Relaxed point defects in GaRuO4 (P2/c)

Each is one defect in a periodic cell, named by the atoms that it adds and removes. Nearby atoms may have rearranged, and its site needn't be the most stable one. Unless it was free, the lattice is the bulk crystal's, which may come from another functional.

One O vacancy (Ga20O79Ru20), relaxed in r2SCAN:
119
Lattice="-0.0197 -11.0972 0.0246 8.9154 -5.5216 -5.0156 22.1204 -5.509 -0.1312" pbc="T T T"
O 29.86 -20.008 -4.715
O 21.104 -17.25 -4.729
O 16.69 -17.248 -4.651
O 25.551 -17.213 -4.724
O 29.993 -17.221 -4.75
O 20.968 -14.489 -4.668
O 25.43 -14.465 -4.681
O 29.847 -14.444 -4.712
O 16.707 -11.69 -4.692
O 21.137 -11.694 -4.682
O 25.559 -11.667 -4.735
O 29.948 -11.686 -4.747
O 16.592 -8.948 -4.65
O 21.019 -8.93 -4.678
O 25.425 -20.001 -4.644
O 16.582 -14.48 -4.616
O 12.268 -11.757 -4.625
O 12.164 -8.947 -4.597
O 12.323 -6.107 -4.636
Ru 22.121 -15.765 -3.874
Ru 26.589 -15.713 -3.863
Ga 24.372 -12.943 -3.889
Ru 26.598 -10.173 -3.868
Ga 19.947 -18.541 -3.815
Ga 24.36 -18.49 -3.821
Ru 8.909 -15.778 -3.829
Ru 17.736 -15.736 -3.796
Ga 15.547 -12.988 -3.797
Ga 19.935 -12.989 -3.832
Ru 8.876 -10.171 -3.763
Ru 13.318 -10.21 -3.791
Ru 17.76 -10.202 -3.832
Ru 22.185 -10.169 -3.846
Ga 15.558 -7.487 -3.833
Ga 11.124 -7.424 -3.782
Ru 13.448 -15.841 -3.691
Ga 6.673 -13.005 -3.741
Ga 10.955 -12.874 -3.713
Ga 6.662 -7.445 -3.736
O 23.251 -14.419 -3.144
O 23.149 -17.207 -2.991
O 10.195 -14.514 -3.046
O 18.892 -14.474 -2.996
O 18.753 -11.686 -2.952
O 23.186 -11.664 -2.972
O 14.478 -8.953 -2.996
O 10.042 -8.923 -2.965
O 18.912 -8.932 -3.027
O 23.333 -8.908 -3.042
O 18.736 -17.238 -2.94
O 14.507 -14.504 -2.946
O 5.471 -11.706 -2.871
O 14.338 -11.704 -2.932
O 9.869 -11.636 -2.859
O 5.621 -8.941 -2.931
O 5.452 -6.168 -2.855
O 14.356 -6.202 -2.907
O 9.909 -6.149 -2.929
O 5.644 -3.408 -2.944
O 25.375 -18.703 -2.165
O 16.679 -15.977 -2.173
O 21.11 -15.963 -2.212
O 25.518 -15.931 -2.231
O 12.134 -13.213 -2.178
O 20.964 -13.174 -2.158
O 25.36 -13.214 -2.176
O 12.254 -10.451 -2.178
O 16.697 -10.432 -2.202
O 21.126 -10.427 -2.212
O 25.538 -10.427 -2.24
O 20.968 -7.622 -2.173
O 7.867 -4.892 -2.162
O 7.691 -13.209 -2.081
O 16.545 -13.182 -2.122
O 7.83 -10.441 -2.137
O 7.666 -7.654 -2.073
O 12.115 -7.66 -2.111
O 16.54 -7.647 -2.148
O 12.299 -4.926 -2.125
Ga 24.181 -14.672 -1.568
Ru 22.121 -11.91 -1.357
Ga 19.921 -9.108 -1.36
Ga 11.069 -14.701 -1.323
Ga 15.506 -14.678 -1.277
Ga 19.903 -14.676 -1.335
Ru 13.272 -11.95 -1.326
Ru 17.698 -11.916 -1.321
Ga 6.633 -9.154 -1.262
Ga 15.491 -9.15 -1.323
Ga 11.041 -9.148 -1.302
Ru 8.845 -6.375 -1.308
Ru 13.25 -6.401 -1.275
Ru 17.7 -6.381 -1.342
Ru 22.128 -6.341 -1.333
Ga 6.664 -3.636 -1.294
Ru 4.44 -11.927 -1.232
Ru 8.816 -11.94 -1.246
Ru 4.4 -6.424 -1.24
Ga 2.229 -3.594 -1.247
O 10.006 -13.2 -0.481
O 14.428 -13.189 -0.486
O 18.855 -13.178 -0.51
O 14.287 -10.446 -0.461
O 18.738 -10.416 -0.465
O 14.442 -7.659 -0.507
O 10.001 -7.643 -0.48
O 18.846 -7.633 -0.524
O 5.593 -2.129 -0.461
O 18.713 -15.973 -0.449
O 5.49 -10.475 -0.415
O 1.12 -10.421 -0.401
O 9.861 -10.441 -0.402
O 1.214 -7.694 -0.41
O 5.512 -7.72 -0.392
O 1.039 -4.903 -0.355
O 5.451 -4.932 -0.396
O 9.897 -4.891 -0.432
O 14.324 -4.892 -0.433
O 1.177 -2.096 -0.414
